Relaxed surfaces of VPO5 (Cc)

Miller indices refer to the conventional cell with roughly a = 7.2 Å, b = 6.9 Å, c = 7.2 Å, beta = 116.9°. A slab's termination, or an adsorbate's site, needn't be the most stable one. Unless it was free, the lattice is the bulk crystal's, which may come from another functional.

A (010) slab with H2O added as an adsorbate (2 H, 31 O, 6 P and 6 V atoms), relaxed in r2SCAN with the first 23 atoms held:
45
Lattice="7.2412 0 0 3.2031 6.506 0 0 0 25.0541" pbc="T T F"
O 4.892 2.224 5.512
O 6.944 3.988 6.024
O 9.131 5.277 6.043
V 6.019 2.563 6.532
P 8.074 4.741 6.888
O 6.809 1.127 7.386
O 7.263 5.763 7.736
O 8.54 3.6 7.878
O 5.453 2.828 8.25
O 2.892 1.356 8.833
P 6.314 1.612 8.804
V 3.593 0.048 9.352
O 5.426 0.624 9.52
O 3.276 4.141 9.537
O 5.386 5.357 9.507
O 7.462 2.014 9.688
V 8.809 3.413 9.669
O 7.964 4.633 10.195
P 4.349 4.746 10.45
O 3.397 0.411 11.224
O 2.127 2.604 11.262
O 4.998 3.664 11.33
O 3.729 5.857 11.292
P 2.731 1.488 12.107
O 6.271 1.32 12.375
V 7.161 0.113 12.869
O 9.091 5.18 12.94
O 1.623 0.913 12.995
O 3.728 2.142 13.08
O 7.063 3.813 13.117
V 5.253 3.278 13.201
O 4.581 4.582 13.756
P 7.855 4.937 13.796
O 6.969 6.18 14.043
O 6.977 0.274 14.654
O 5.679 2.427 14.843
H 2.989 1.7 14.855
O 8.191 4.684 15.296
P 6.53 1.409 15.646
O 2.907 1.315 15.746
V 7.281 6.238 15.968
H 1.956 1.485 16.075
O 7.705 1.93 16.37
O 5.491 0.677 16.588
O 6.427 5.6 17.102

A (010) slab (30 O, 6 P and 6 V atoms), relaxed in r2SCAN with the first 23 atoms held:
42
Lattice="7.2412 0 0 3.2031 6.506 0 0 0 25.0541" pbc="T T F"
O 4.892 2.224 5.512
O 6.944 3.988 6.024
O 9.131 5.277 6.043
V 6.019 2.563 6.532
P 8.074 4.741 6.888
O 6.809 1.127 7.386
O 7.263 5.763 7.736
O 8.54 3.6 7.878
O 5.453 2.828 8.25
O 2.892 1.356 8.833
P 6.314 1.612 8.804
V 3.593 0.048 9.352
O 5.426 0.624 9.52
O 3.276 4.141 9.537
O 5.386 5.357 9.507
O 7.462 2.014 9.688
V 8.809 3.413 9.669
O 7.964 4.633 10.195
P 4.349 4.746 10.45
O 3.397 0.411 11.224
O 2.127 2.604 11.262
O 4.998 3.664 11.33
O 3.729 5.857 11.292
P 2.748 1.493 12.103
O 6.361 1.377 12.362
V 7.209 0.158 12.887
O 9.069 5.261 12.87
O 1.675 0.889 13.017
O 3.784 2.104 13.047
O 7.028 3.878 13.034
V 5.197 3.299 13.201
O 4.498 4.607 13.722
P 7.916 4.864 13.751
O 7.057 6.084 14.301
O 6.942 0.344 14.677
O 5.663 2.506 14.818
O 8.405 4.381 15.171
P 6.475 1.486 15.667
V 7.616 5.82 16.021
O 5.344 0.735 16.531
O 7.533 2.02 16.511
O 6.48 5.487 17.033

A (010) slab with H2O added as an adsorbate (2 H, 31 O, 6 P and 6 V atoms), relaxed in HSE06+D4 with the first 23 atoms held:
45
Lattice="7.2412 0 0 3.2031 6.506 0 0 0 25.0541" pbc="T T F"
O 4.892 2.224 5.512
O 6.944 3.988 6.024
O 9.131 5.277 6.043
V 6.019 2.563 6.532
P 8.074 4.741 6.888
O 6.809 1.127 7.386
O 7.263 5.763 7.736
O 8.54 3.6 7.878
O 5.453 2.828 8.25
O 2.892 1.356 8.833
P 6.314 1.612 8.804
V 3.593 0.048 9.352
O 5.426 0.624 9.52
O 3.276 4.141 9.537
O 5.386 5.357 9.507
O 7.462 2.014 9.688
V 8.809 3.413 9.669
O 7.964 4.633 10.195
P 4.349 4.746 10.45
O 3.397 0.411 11.224
O 2.127 2.604 11.262
O 4.998 3.664 11.33
O 3.729 5.857 11.292
P 2.73 1.488 12.101
O 6.285 1.317 12.332
V 7.149 0.127 12.835
O 9.068 5.212 12.897
O 1.612 0.913 12.971
O 3.732 2.139 13.065
O 7.047 3.825 13.078
V 5.249 3.281 13.185
O 4.582 4.548 13.756
P 7.84 4.947 13.751
O 6.943 6.174 14.008
O 6.98 0.276 14.603
H 2.978 1.712 14.829
O 5.697 2.421 14.791
O 8.184 4.701 15.244
P 6.53 1.4 15.6
O 2.888 1.304 15.706
V 7.267 6.241 15.91
H 1.939 1.47 16.036
O 7.699 1.909 16.332
O 5.475 0.671 16.518
O 6.425 5.597 17.025
